Relaxed structures: Fm-3m BaF2(111) on Cmcm CsCuO(010)

7 cells of BaF2(111) on 4 of CsCuO(010), with [12-3] along [102]; the film is strained by +4.3% and −1.4% in the plane and −1.1% along its normal. The learned potential PET-MAD placed the film on the substrate, for up to three pairs of terminations. DFT then relaxed up to 6 Å on each side of the interface, with the rest of the substrate held and the rest of the film rigid, and the same atoms of each slab alone.

The interface (42 Ba, 40 Cs, 40 Cu, 84 F and 40 O atoms), relaxed in r2SCAN+rVV10:
246
Lattice="9.8321 6.0065 0 -9.8321 6.0065 0 0 0 60.48" pbc="T T F"
Cs -1.25 3.019 7.584
Cs 3.666 3.019 7.584
Cs -1.25 9.025 7.584
Cs 3.666 9.025 7.584
O -6.146 6.04 8.137
O -1.229 6.04 8.137
O 3.687 6.04 8.137
O 8.603 6.04 8.137
Cu 0.008 0.011 9.44
Cu -7.38 6.021 9.445
Cu -4.908 6.018 9.44
Cu -2.464 6.021 9.445
Cu 0.008 6.018 9.44
Cu 2.452 6.021 9.445
Cu 4.924 6.018 9.44
Cu 7.369 6.021 9.445
O -8.604 5.999 10.79
O -3.689 5.999 10.79
O 1.228 5.999 10.79
O 6.144 5.999 10.79
Cs -3.693 3.006 11.333
Cs 1.223 3.006 11.333
Cs -3.693 9.012 11.333
Cs 1.223 9.012 11.333
Cs -6.145 6.007 12.716
Cs -1.229 6.007 12.716
Cs 3.687 6.007 12.716
Cs 8.603 6.007 12.716
O -1.229 3.003 13.21
O 3.687 3.003 13.21
O -1.229 9.01 13.21
O 3.687 9.01 13.21
Cu -4.916 3.003 14.554
Cu -2.458 3.003 14.554
Cu 0 3.003 14.554
Cu 2.458 3.003 14.554
Cu 4.916 3.003 14.554
Cu -2.458 9.01 14.554
Cu 0 9.01 14.554
Cu 2.458 9.01 14.554
O -3.687 3.003 15.898
O 1.229 3.003 15.898
O -3.687 9.01 15.898
O 1.229 9.01 15.898
Cs -8.603 6.007 16.392
Cs -3.687 6.007 16.392
Cs 1.229 6.007 16.392
Cs 6.145 6.007 16.392
Cs -1.229 3.003 17.825
Cs 3.687 3.003 17.825
Cs -1.229 9.01 17.825
Cs 3.687 9.01 17.825
O -6.145 6.007 18.318
O -1.229 6.007 18.318
O 3.687 6.007 18.318
O 8.603 6.007 18.318
Cu 0 0 19.663
Cu -7.374 6.007 19.663
Cu -4.916 6.007 19.663
Cu -2.458 6.007 19.663
Cu 0 6.007 19.663
Cu 2.458 6.007 19.663
Cu 4.916 6.007 19.663
Cu 7.374 6.007 19.663
O -8.603 6.007 21.007
O -3.687 6.007 21.007
O 1.229 6.007 21.007
O 6.145 6.007 21.007
Cs -3.687 3.003 21.501
Cs 1.229 3.003 21.501
Cs -3.687 9.01 21.501
Cs 1.229 9.01 21.501
Cs -6.145 6.007 22.933
Cs -1.229 6.007 22.933
Cs 3.687 6.007 22.933
Cs 8.603 6.007 22.933
O -1.229 3.003 23.427
O 3.687 3.003 23.427
O -1.229 9.01 23.427
O 3.687 9.01 23.427
Cu -4.916 3.003 24.771
Cu -2.458 3.003 24.771
Cu 0 3.003 24.771
Cu 2.458 3.003 24.771
Cu 4.916 3.003 24.771
Cu -2.458 9.01 24.771
Cu 0 9.01 24.771
Cu 2.458 9.01 24.771
O -3.687 3.003 26.116
O 1.229 3.003 26.116
O -3.687 9.01 26.116
O 1.229 9.01 26.116
Cs -8.603 6.007 26.61
Cs -3.687 6.007 26.61
Cs 1.229 6.007 26.61
Cs 6.145 6.007 26.61
Cs -1.258 3.03 28.005
Cs 3.575 2.99 27.976
Cs -1.299 8.981 27.983
Cs 3.718 9.02 27.984
O 8.716 5.973 28.468
O -5.894 6.014 28.606
O 3.603 6.008 28.64
O -1.124 6.018 28.726
Cu 7.482 6.138 29.799
Cu 0.123 11.877 29.797
Cu -7.192 5.923 29.878
Cu 4.936 6.228 29.853
Cu -4.751 6.136 30.014
Cu 2.503 5.75 30.073
Cu 0.068 5.755 30.07
Cu -2.322 6.192 30.087
O -8.475 5.792 31.116
O 6.25 6.336 31.073
Cs 1.14 8.813 31.091
Cs -4.259 9.23 31.232
O 1.284 5.563 31.414
O -3.568 6.311 31.402
Cs 0.641 2.637 31.631
Cs -3.756 3.22 31.639
F 2.956 3.468 33.443
F -1.427 4.215 33.419
F -2.816 8.96 33.63
F -5.612 5.149 33.712
F 1.401 8.096 33.736
F -0.026 0.236 33.921
F 5.577 7.173 33.987
Ba 0.957 5.417 34.111
Ba -3.246 6.238 34.128
Ba -7.403 6.947 34.417
Ba 5.099 4.6 34.559
Ba -0.515 9.733 34.58
Ba -1.853 1.88 34.651
Ba 3.724 8.797 34.694
F 0.582 2.847 35.222
F -0.927 7.071 35.181
F -3.675 3.712 35.345
F 3.184 6.212 35.339
F -5.075 7.941 35.265
F 1.873 10.533 35.433
F 7.455 5.375 35.451
F 5.108 4.492 37.13
F 0.909 5.351 37.056
F -3.275 6.217 37.057
F -7.477 7.061 37.066
F -0.495 9.626 37.141
F -1.854 1.926 37.195
F 3.736 8.78 37.223
Ba 0.521 2.833 37.934
Ba -0.936 7.049 37.914
Ba -5.114 7.918 37.942
Ba -3.718 3.703 37.993
Ba 3.235 6.212 38.007
Ba 1.863 10.539 38.039
Ba 7.477 5.366 38.055
F 0.022 0.248 38.854
F 2.832 3.68 38.854
F -1.382 4.538 38.854
F -5.596 5.396 38.854
F 5.641 7.112 38.854
F 1.427 7.97 38.854
F -2.787 8.828 38.854
F 0.463 2.786 40.645
F -3.75 3.644 40.645
F 7.486 5.36 40.645
F 3.273 6.218 40.645
F -0.941 7.076 40.645
F -5.155 7.934 40.645
F 1.868 10.508 40.645
Ba 0.009 0.23 41.508
Ba 2.818 3.663 41.508
Ba -1.396 4.521 41.508
Ba -5.61 5.379 41.508
Ba 5.627 7.095 41.508
Ba 1.413 7.953 41.508
Ba -2.801 8.811 41.508
F -1.85 1.964 42.37
F 5.173 4.538 42.37
F 0.959 5.396 42.37
F -3.255 6.254 42.37
F -7.469 7.112 42.37
F 3.768 8.828 42.37
F -0.446 9.687 42.37
F -0.005 0.211 44.161
F 2.804 3.644 44.161
F -1.409 4.502 44.161
F -5.623 5.36 44.161
F 5.614 7.076 44.161
F 1.4 7.934 44.161
F -2.814 8.792 44.161
Ba -1.864 1.947 45.024
Ba 5.159 4.521 45.024
Ba 0.945 5.379 45.024
Ba -3.269 6.237 45.024
Ba -7.483 7.095 45.024
Ba 3.754 8.811 45.024
Ba -0.46 9.669 45.024
F 0.491 2.822 45.887
F -3.723 3.68 45.887
F 7.514 5.396 45.887
F 3.3 6.254 45.887
F -0.914 7.112 45.887
F -5.128 7.97 45.887
F 1.895 10.544 45.887
F -1.878 1.928 47.678
F 5.145 4.502 47.678
F 0.932 5.36 47.678
F -3.282 6.218 47.678
F -7.496 7.076 47.678
F 3.741 8.792 47.678
F -0.473 9.65 47.678
Ba 0.475 2.81 48.552
Ba -3.739 3.668 48.552
Ba 7.498 5.385 48.552
Ba 3.284 6.243 48.552
Ba -0.93 7.101 48.552
Ba -5.144 7.959 48.552
Ba 1.879 10.533 48.552
F 0.027 0.258 49.436
F 2.836 3.69 49.436
F -1.377 4.548 49.436
F -5.591 5.406 49.436
F 5.646 7.123 49.436
F 1.432 7.981 49.436
F -2.782 8.839 49.436
F 0.472 2.791 51.181
F -3.742 3.65 51.181
F 7.495 5.366 51.181
F 3.281 6.224 51.181
F -0.933 7.082 51.181
F -5.147 7.94 51.181
F 1.876 10.514 51.181
Ba 0.013 0.233 52.061
Ba 2.822 3.665 52.061
Ba -1.392 4.523 52.061
Ba -5.605 5.381 52.061
Ba 5.631 7.098 52.061
Ba 1.418 7.956 52.061
Ba -2.796 8.814 52.061
F -1.847 1.96 52.845
F 5.176 4.534 52.845
F 0.962 5.393 52.845
F -3.252 6.251 52.845
F -7.466 7.109 52.845
F 3.771 8.825 52.845
F -0.443 9.683 52.845

The strained slab of Fm-3m BaF2(111) alone (42 Ba and 84 F atoms), relaxed in r2SCAN+rVV10:
126
Lattice="9.8321 6.0065 0 -9.8321 6.0065 0 0 0 33.6" pbc="T T F"
F -0.004 0.213 7.225
F 2.805 3.645 7.223
F -1.407 4.503 7.222
F -5.622 5.358 7.225
F 5.615 7.079 7.223
F 1.402 7.935 7.227
F -2.813 8.794 7.224
Ba -1.87 1.934 8.008
Ba 5.152 4.508 8.007
Ba 0.94 5.368 8.008
Ba -3.274 6.222 8.008
Ba -7.489 7.083 8.009
Ba 3.748 8.801 8.007
Ba -0.466 9.657 8.009
F 0.486 2.811 8.887
F -3.728 3.672 8.885
F 7.508 5.386 8.886
F 3.295 6.244 8.886
F -0.919 7.102 8.886
F -5.132 7.961 8.886
F 1.89 10.534 8.887
F -1.879 1.922 10.63
F 5.143 4.495 10.63
F 0.93 5.355 10.63
F -3.285 6.212 10.631
F -7.498 7.069 10.631
F 3.739 8.786 10.63
F -0.475 9.644 10.631
Ba 0.475 2.799 11.515
Ba -3.74 3.657 11.515
Ba 7.498 5.374 11.515
Ba 3.284 6.232 11.514
Ba -0.93 7.09 11.515
Ba -5.143 7.948 11.515
Ba 1.88 10.522 11.515
F 0.024 0.251 12.387
F 2.834 3.684 12.387
F -1.38 4.542 12.387
F -5.594 5.4 12.387
F 5.643 7.116 12.387
F 1.429 7.974 12.387
F -2.785 8.832 12.387
F 0.465 2.789 14.178
F -3.748 3.647 14.178
F 7.489 5.364 14.178
F 3.275 6.222 14.178
F -0.939 7.08 14.178
F -5.153 7.938 14.178
F 1.87 10.512 14.178
Ba 0.011 0.234 15.041
Ba 2.82 3.666 15.041
Ba -1.394 4.524 15.041
Ba -5.608 5.383 15.041
Ba 5.629 7.099 15.041
Ba 1.415 7.957 15.041
Ba -2.799 8.815 15.041
F -1.848 1.968 15.903
F 5.175 4.542 15.903
F 0.961 5.4 15.903
F -3.253 6.258 15.903
F -7.467 7.116 15.903
F 3.77 8.832 15.903
F -0.444 9.69 15.903
F -0.003 0.215 17.695
F 2.807 3.647 17.695
F -1.407 4.505 17.695
F -5.621 5.364 17.695
F 5.616 7.08 17.695
F 1.402 7.938 17.695
F -2.812 8.796 17.695
Ba -1.862 1.95 18.558
Ba 5.161 4.524 18.558
Ba 0.947 5.383 18.558
Ba -3.267 6.241 18.558
Ba -7.481 7.099 18.558
Ba 3.756 8.815 18.558
Ba -0.458 9.673 18.558
F 0.493 2.825 19.42
F -3.721 3.684 19.42
F 7.516 5.4 19.42
F 3.302 6.258 19.42
F -0.912 7.116 19.42
F -5.126 7.974 19.42
F 1.897 10.548 19.42
F -1.875 1.931 21.211
F 5.147 4.506 21.211
F 0.934 5.364 21.211
F -3.28 6.222 21.211
F -7.494 7.08 21.211
F 3.743 8.796 21.211
F -0.471 9.654 21.211
Ba 0.477 2.814 22.085
Ba -3.737 3.672 22.085
Ba 7.5 5.388 22.085
Ba 3.286 6.246 22.085
Ba -0.928 7.104 22.085
Ba -5.142 7.963 22.085
Ba 1.881 10.537 22.085
F 0.029 0.262 22.969
F 2.838 3.694 22.969
F -1.375 4.552 22.969
F -5.589 5.41 22.969
F 5.648 7.126 22.969
F 1.434 7.984 22.969
F -2.78 8.842 22.969
F 0.474 2.795 24.715
F -3.74 3.653 24.715
F 7.497 5.369 24.715
F 3.283 6.228 24.715
F -0.931 7.085 24.715
F -5.145 7.944 24.715
F 1.878 10.518 24.715
Ba 0.015 0.237 25.594
Ba 2.824 3.669 25.594
Ba -1.39 4.527 25.594
Ba -5.603 5.385 25.594
Ba 5.633 7.101 25.594
Ba 1.42 7.959 25.594
Ba -2.794 8.817 25.594
F -1.845 1.964 26.378
F 5.178 4.538 26.378
F 0.964 5.396 26.378
F -3.25 6.254 26.378
F -7.463 7.112 26.378
F 3.773 8.829 26.378
F -0.441 9.687 26.378
